Relaxed structures: amorphous Ge18S67.2Se14.8

A learned potential made each cell by melting and quenching, and set its density. DFT then relaxed only the atoms.

A cell of the glass (Ge14S53Se12), relaxed in r2SCAN-D3:
79
Lattice="13.3137 0 0 0 13.3137 0 0 0 13.3137" pbc="T T T"
S 6.585 4.364 0.086
S 3.796 6.119 0.087
Ge 1.475 2.364 0.186
S 0.956 8.292 0.558
S 4.181 9.72 0.575
Ge 3.067 7.909 1.2
Ge 10.542 11.075 1.528
S 7.879 9.022 1.893
S 8.349 11.024 1.94
S 13.083 4.724 1.971
S 11.125 13.128 2.084
S 1.191 1.917 2.399
S 9.909 6.114 2.517
S 8.736 2.907 2.606
S 11.394 9.306 2.764
S 5.847 1.357 3.033
S 1.271 3.887 3.042
Ge 9.466 8.159 3.219
S 4.503 3.104 3.308
S 6.379 5.785 3.46
Se 2.968 7.386 3.497
Ge 8.413 4.873 3.624
S 7.567 1.771 3.915
S 2.452 9.415 4.288
Ge 11.545 12.944 4.279
S 0.101 11.734 4.491
S 5.344 4.356 4.594
S 11.508 1.751 4.993
Ge 11.904 10.174 5.104
S 8.907 8.34 5.339
S 10.169 11.607 5.376
S 8.817 4.563 5.825
S 10.776 5.124 5.956
Ge 3.551 9.223 6.218
S 5.781 9.219 6.16
Ge 10.433 7.251 6.589
S 6.633 12.802 6.61
Se 12.545 8.311 6.693
S 10.652 1.498 6.839
S 4.283 1.925 6.842
S 2.739 7.277 6.993
Se 2.41 3.039 7.193
Ge 5.517 11.038 7.409
S 3.276 11.099 7.401
S 13.068 12.839 8.042
S 5.732 2.666 8.106
S 4.301 6.497 8.095
S 12.211 1.423 8.166
S 9.311 7.339 8.493
Se 12.995 6.336 8.583
Ge 7.059 13.104 8.787
S 1.774 2.297 9.173
S 9.215 0.141 9.287
S 11.15 10.432 9.462
S 6.366 11.1 9.489
Ge 10.924 6.239 9.601
S 5.734 1.354 9.698
S 12.792 11.693 9.702
S 10.247 4.061 9.77
S 3.921 6.797 10.049
S 8.287 4.176 10.249
S 2.12 3.869 10.443
S 4.83 8.634 10.458
Ge 9.97 10.889 11.309
S 9.122 13.005 11.289
Se 4.058 3.633 11.439
S 8.468 9.217 11.433
Se 3.375 12.078 11.361
S 11.223 7.275 11.591
Se 1.269 8.604 11.702
Ge 3.363 9.746 11.78
Se 0.322 0.638 12.334
S 9.452 7.746 12.499
Se 8.525 4.183 12.551
S 11.519 10.662 12.906
S 3.658 2.108 13.039
Se 5.965 6.566 13.132
Se 1.808 12.349 13.145
Se 0.595 4.574 13.193

A cell of the glass (Ge15S55Se12), relaxed in r2SCAN-D3:
82
Lattice="13.4747 0 0 0 13.4747 0 0 0 13.4747" pbc="T T T"
S 2.874 9.543 0.472
S 3.604 12.797 0.452
S 12.349 6.402 1.025
S 0.267 0.139 1.189
S 10.497 12.119 1.196
Se 7.278 0.573 1.311
S 7.355 8.055 1.537
S 7.444 10.008 1.866
S 12.946 9.989 1.891
Ge 2.224 13.227 2.183
Ge 1.64 9.783 2.326
Ge 12.452 12.144 2.252
Ge 9.27 -0.001 2.471
S 10.16 1.97 2.914
Se 11.279 6.961 2.887
S 3.899 7.487 2.944
Se 5.481 10.501 3.017
S 3.206 1.405 3.297
S 8.263 5.076 3.342
S 13.331 3.007 3.48
S 1.964 7.911 3.519
S 10.292 5.087 3.567
S 2.278 11.5 3.602
S 5.136 8.661 4.106
Ge 11.845 1.562 4.3
Se 8.474 12.285 4.383
S 2.94 4.512 4.499
Se 12.441 12.761 4.528
Ge 1.75 2.579 4.561
S 6.86 1.552 5.122
S 7.413 5.733 5.121
S 11.121 9.707 5.431
S 9.846 8.104 5.648
S 13.044 9.05 5.814
S 8.491 0.395 5.86
S 7.202 10.036 6.272
S 3.447 5.102 6.39
S 11.403 1.926 6.464
S 1.406 1.812 6.632
S 6.474 2.845 6.612
S 7.896 4.374 6.571
S 2.172 6.574 7.05
Se 13.155 3.128 7.071
S 3.736 9.901 7.279
S 9.558 7.736 7.653
S 13.268 9.159 7.848
Ge 5.727 10.696 7.793
S 5.79 12.926 8.043
Ge 8.42 9.638 8.107
S 3.808 13.355 8.324
S 0.434 11.053 8.368
Se 10.201 11.202 8.363
S 0.898 5.793 8.463
Ge 2.502 10.51 9.035
S 9.493 1.368 9.34
S 6.74 9.743 9.575
S 2.959 3.406 10.007
S 3.263 12.367 10.058
Ge 9.873 12.765 10.097
Ge 2.296 5.55 10.238
S 6.941 3.618 10.271
Se 3.854 7.387 10.259
Se 11.381 4.587 10.376
S 2.215 8.878 10.545
S 12.728 1.139 10.635
Ge 10.839 2.333 10.846
S 8.783 7.325 10.779
S 5.795 5.134 11.058
S 11.862 12.842 11.206
Se 6.303 1.764 11.264
Se 8.296 12.159 11.729
Ge 10.176 5.976 11.902
Se 2.937 2.798 12.143
Ge 7.283 6.403 12.163
S 1.38 5.653 12.303
Ge 8.114 0.887 12.599
S 0.965 3.659 12.592
S 9.995 2.046 12.876
S 11.536 7.435 12.93
S 2.392 11.346 13.092
S 8.688 5.117 13.317
S 6.008 7.72 13.407

A cell of the glass (Ge14S54Se12), relaxed in r2SCAN-D3:
80
Lattice="13.3691 0 0 0 13.3691 0 0 0 13.3691" pbc="T T T"
S 1.786 6.286 -0.001
S 11.755 8.359 0.044
S 1.991 9.791 0.101
S 7.316 7.341 0.171
S 3.543 13.243 0.354
S 2.287 3.092 1.169
S 5.251 10.227 1.19
S 3.179 6.461 1.341
S 8.889 3.408 1.571
S 8.5 6.955 1.857
S 6.01 12.024 1.893
Se 3.873 4.299 1.961
S 4.288 13.034 2.283
Se 7.719 5.029 2.538
Se 13.194 0.456 2.699
Ge 0.838 2.629 2.874
S 12.327 3.88 2.886
S 12.96 5.746 3.435
S 5.341 7.231 3.854
S 9.042 0.041 4.033
S 9.499 10.101 4.002
S 10.419 11.939 4.315
S 0.837 12.791 4.381
S 2.019 2.744 4.748
Se 3.36 7.166 4.784
Se 6.359 8.73 5.133
S 8.623 3.025 5.433
Se 5.406 2.657 5.478
S 9.754 6.878 5.55
Se 0.104 5.681 5.582
Ge 0.871 1.128 5.82
Ge 9.987 9.06 5.925
Ge 8.242 0.871 6.01
Se 12.024 1.842 6.241
S 6.994 3.896 6.344
S 6.034 0.734 6.417
Se 12.283 9.43 6.393
S 3.997 6.272 6.727
Ge 11.495 6.256 6.807
Ge 5.586 7.798 7.208
S 2.083 0.543 7.61
S 8.81 9.891 7.649
S 9.343 13.344 7.76
S 1.541 11.93 7.882
S 10.62 4.676 8.133
S 12.113 8.008 8.071
Ge 12.273 3.183 8.187
S 4.94 9.674 8.192
Se 0.98 4.281 8.421
S 7.092 6.681 8.401
S 7.828 12.721 9.027
S 13.244 11.811 9.071
S 4.189 2.971 9.154
Ge 8.288 8.371 9.19
S 4.613 4.865 9.685
S 1.897 8.784 9.713
S 11.805 1.723 9.796
Ge 4.048 9.139 10.192
S 9.756 7.297 10.482
S 7.816 0.593 10.657
Ge 1.255 3.951 10.794
S 7.381 9.624 10.815
S 3.917 1.953 10.971
S 4.281 11.255 10.961
S 0.452 11.897 11.043
S 1.88 1.768 11.063
S 4.858 7.537 11.417
Se 3.153 5.371 11.536
Ge 0.982 9.752 11.492
Ge 11.266 2.981 11.554
Se 9.202 4.218 11.639
S 12.704 8.241 11.609
S 12.779 4.57 11.913
Ge 8.697 8.396 12.131
S 8.669 12.935 12.247
S 10.704 13.123 12.233
S 8.072 3.026 13.111
Ge 3.762 11.089 13.096
S 11.281 1.469 13.236
S 10.176 9.675 13.234

A cell of the glass (Ge15S55Se12), relaxed in r2SCAN-D3:
82
Lattice="13.4747 0 0 0 13.4747 0 0 0 13.4747" pbc="T T T"
Se 9.269 10.309 0.128
S 2.594 10.833 0.217
Ge 1.479 1.289 0.395
S 5.978 9.275 0.566
S 10.328 8.412 0.679
S 7.138 5.983 0.942
S 1.74 3.409 1.142
Se 10.552 3.933 1.069
Se 12.468 5.262 1.3
Ge 5.99 4.112 1.364
Ge 4.505 10.748 1.408
S 5.445 12.788 1.435
S 3.647 6.599 1.604
S 11.259 1.908 1.716
Se 7.552 2.358 1.676
Ge 5.731 7.472 1.836
S 11.77 11.512 1.897
S 1.623 13.462 2.228
Ge 11.249 9.385 2.463
S 3.501 5.554 3.333
S 12.961 8.198 3.302
S 5.014 4.067 3.364
S 12.003 1.956 3.587
Se 3.917 10.312 3.644
S 8.193 12.842 3.665
Se 2.209 1.499 3.785
S 6.132 7.718 4.035
S 9.761 9.692 4.12
S 5.982 9.755 4.223
S 9.803 7.762 4.851
S 6.569 12.741 4.885
S 9.805 13.054 4.941
S 5.632 1.146 5.004
Se 10.332 1.716 5.04
S 3.643 0.653 5.216
Ge 11.991 7.686 5.258
S 2.445 7.798 5.604
S 12.442 5.611 5.868
S 8.815 4.764 6.227
S 3.242 4.487 6.592
S 12.575 9.264 6.746
Se 8.065 2.838 7.02
Ge 1.185 8.703 7.219
Ge 10.753 5.2 7.32
Ge 3.197 6.599 7.351
S 8.305 9.746 7.364
S 6.619 6.384 7.631
S 2.188 10.646 7.69
S 4.393 3.461 7.913
Se 5.087 12.112 7.888
S 11.706 3.388 8.262
S 7.008 13.03 8.406
Ge 8.155 7.817 8.474
S 4.938 7.149 8.642
S 10.227 0.268 8.67
S 1.486 7.092 8.731
Se 0.97 1.036 8.889
Se 10.303 6.863 8.922
Ge 8.118 11.206 9.057
S 7.727 3.091 9.176
S 1.394 3.165 9.371
S 3.343 3.459 9.74
S 10.117 12.013 9.765
Ge 2.587 10.821 9.879
S 4.081 12.492 9.862
Ge 9.484 1.94 10.052
S 11.204 3.373 10.249
S 7.819 8.333 10.641
S 6.862 10.157 10.578
S 0.712 11.435 10.905
S 3.523 9.105 11.04
Ge 1.068 0.162 11.081
S 6.102 2.923 11.821
S 9.243 1.017 12.06
S 2.903 0.743 12.216
Se 12.957 0.941 12.652
S 2.394 9.028 12.742
Ge 7.263 1.419 12.997
S 6.567 12.766 13.144
S 4.641 3.405 13.186
S 0.544 4.544 13.385
S 11.083 11.514 13.411

A cell of the glass (Ge15S55Se12), relaxed in r2SCAN-D3:
82
Lattice="13.4747 0 0 0 13.4747 0 0 0 13.4747" pbc="T T T"
Ge 5.308 5.738 0.132
S 10.058 7.474 0.217
S 3.285 6.657 0.401
Ge 9.315 12.305 0.429
S 11.3 11.183 0.561
Ge 3.899 11.246 1.027
S 5.314 12.972 1.17
S 1.771 11.684 1.586
S 9.172 6.806 1.944
Ge 9.941 1.269 1.951
S 6.193 5.06 2.095
S 10.977 10.054 2.208
Ge 3.395 7.879 2.253
S 4.766 9.648 2.31
S 7.757 8.242 2.449
S 1.24 8.545 2.395
S 4.905 3.636 2.635
Se 8.676 12.86 2.63
S 12.034 1.455 2.742
S 9.155 3.185 2.785
S 1.563 10.411 3.178
S 12.148 5.215 3.618
Se 3.164 4.787 3.743
Ge 11.144 3.215 3.788
S 11.628 11.306 3.813
S 4.055 6.71 4.084
S 8.443 9.036 4.221
S 4.408 0.562 4.453
S 0.152 4.944 5.032
S 12.378 9.929 5.09
Se 2.869 1.762 5.509
S 5.337 12.769 5.747
Se 7.419 7.946 5.811
S 5.634 9.404 5.892
S 9.549 12.997 5.921
S 10.853 2.871 5.97
S 1.447 0.248 6.316
S 8.185 0.997 6.307
S 10.835 9.493 6.429
Ge 12.339 4.309 6.752
S 6.42 0.324 7.161
Se 11.317 13.123 7.311
S 11.123 5.917 7.693
Se 4.609 9.098 7.702
Ge 11.592 10.856 8.045
S 0.281 3.42 8.206
S 12.56 7.271 8.222
S 1.601 0.35 8.329
S 0.332 10.587 8.325
Se 7.551 11.051 8.334
S 3.303 12.729 8.857
S 8.885 9.345 8.964
S 2.037 6.764 9.13
S 5.709 10.532 9.264
S 3.755 2.729 9.373
S 7.155 3.212 9.412
S 10.372 2.635 9.527
S 5.159 6.059 9.478
Ge 12.464 3.238 10.029
Se 9.144 6.384 10.11
Se 10.537 10.277 10.088
Ge 0.063 6.66 10.178
Ge 3.953 0.763 10.394
Ge 5.288 4.007 10.371
S 3.656 7.05 10.428
Ge 8.922 4.058 10.48
Se 0.341 11.235 10.452
S 6.067 0.342 11.021
S 13.047 1.558 11.379
S 12.676 4.989 11.364
S 1.248 9.536 11.514
S 13.332 8.097 11.904
S 2.589 0.635 12.227
S 1.36 2.24 12.227
S 4.165 10.853 12.308
Ge 8.569 6.392 12.396
S 4.866 3.816 12.534
Se 7.887 11.013 12.562
Ge 5.87 12.266 12.598
S 6.565 7.349 12.744
Se 8.694 4.072 12.836
S 9.822 0.912 13.216

A cell of the glass (Ge14S54Se12), relaxed in r2SCAN-D3:
80
Lattice="13.3691 0 0 0 13.3691 0 0 0 13.3691" pbc="T T T"
S 6.699 8.105 0.85
Ge 5.322 9.862 0.911
S 1.02 4.958 0.986
S 10.397 12.41 1.017
S 10.278 4.112 1.313
S 11.318 7.266 1.471
S 0.178 11.391 1.453
S 6.618 11.611 1.503
S 12.336 12.999 1.527
S 9.783 5.984 1.969
Se 1.909 1.312 2.104
S 4.453 4.131 2.177
Ge 2.268 3.656 2.342
S 11.332 3.048 2.736
S 3.918 9.659 2.65
Se 7.565 2.439 3.002
Se 3.756 0.548 3.335
Ge 6.833 10.951 3.604
S 8.896 10.117 3.856
S 5.412 9.242 4.01
Ge 9.655 2.52 4.152
S 1.88 6.326 4.171
S 1.933 4.304 4.485
S 6.525 2.993 4.912
Se 13.155 6.862 4.894
S 6.671 12.814 4.865
S 10.231 0.552 5.104
S 0.523 13.018 5.189
S 7.469 4.733 5.29
Ge 2.709 0.011 5.419
S 0.224 8.928 5.46
S 8.578 8.975 5.546
S 9.422 4.127 5.728
S 3.57 11.542 6.365
S 12.434 2.949 6.529
Ge 5.677 12.143 6.731
Ge 0.41 1.18 6.819
S 2.563 1.667 6.941
Se 9.341 0.736 7.104
S 4.12 4.841 7.139
S 1.408 8.994 7.148
S 8.519 10.26 7.149
Se 4.708 6.969 7.528
S 6.568 10.353 7.785
S 5.733 0.652 7.992
Ge 11.233 1.851 8.066
S 8.443 6.474 8.101
S 11.629 6.632 8.454
S 12.826 0.387 8.667
S 0.359 9.563 8.824
S 4.135 4.087 9.02
Ge 6.438 6.39 9.059
S 1.608 6.181 9.344
S 6.133 4.208 9.508
S 0.593 4.392 9.575
S 10.592 3.266 9.668
Ge 9.848 7.15 9.67
Ge 13.234 7.544 9.679
S 4.797 13.268 9.657
S 10.147 9.353 10.156
S 8.931 2.243 10.376
S 6.613 7.91 10.687
S 6.258 0.307 11.154
S 1.283 3.372 11.19
S 9.846 6.016 11.6
S 13.118 7.595 11.916
S 3.995 2.489 12.214
S 9.842 9.445 12.187
Se 10.109 12.721 12.249
Se 9.323 1.64 12.424
S 4.353 10.407 12.359
S 3.931 6.136 12.474
Ge 6.051 6.806 12.533
Se 2.264 9.599 12.505
Ge 11.022 7.599 12.648
Se 0.848 11.399 12.621
S 5.089 0.809 12.735
Se 13.351 3.563 12.994
Se 7.084 4.737 13.077
Ge 4.795 4.253 13.364
